Relaxed surfaces of Be2CuGaTe4 (I-4)

Miller indices refer to the conventional cell with roughly a = 5.8 Å, c = 11.7 Å. A slab's termination, or an adsorbate's site, needn't be the most stable one. Unless it was free, the lattice is the bulk crystal's, which may come from another functional.

A (103) slab (8 Be, 4 Cu, 4 Ga and 16 Te atoms), relaxed in r2SCAN with the first 12 atoms held:
32
Lattice="5.8412 0 0 -2.9206 10.5191 0 0 0 26.8025" pbc="T T F"
Te 1.429 6.155 11.155
Be 2.921 8.053 11.592
Te 1.582 10.077 11.944
Be 0 1.577 12.4
Te 4.412 3.52 12.906
Cu 0 5.62 13.208
Te -1.582 7.592 13.595
Ga 0 9.663 14.016
Te 1.429 1.289 14.388
Be 2.921 3.187 14.824
Te 1.582 5.212 15.176
Be 2.921 7.23 15.632
Te 1.157 6.831 7.038
Te 4.363 0.594 7.696
Ga 2.362 8.753 8.076
Te 4.412 4.4 8.609
Be -0.355 2.298 8.873
Be 0.001 6.37 9.079
Te -1.427 8.383 9.684
Cu 0.107 10.462 9.831
Te 1.409 1.903 10.407
Ga 2.943 4.052 10.735
Te 1.543 9.232 16.146
Cu 0.158 0.768 16.581
Te 4.266 2.705 16.834
Ga 0.05 4.769 17.279
Te -1.416 6.996 17.596
Be -0.301 9.143 17.628
Be 2.446 2.392 18.388
Te 1.498 0.287 18.769
Cu 2.797 5.846 18.963
Te 1.222 4.121 19.553
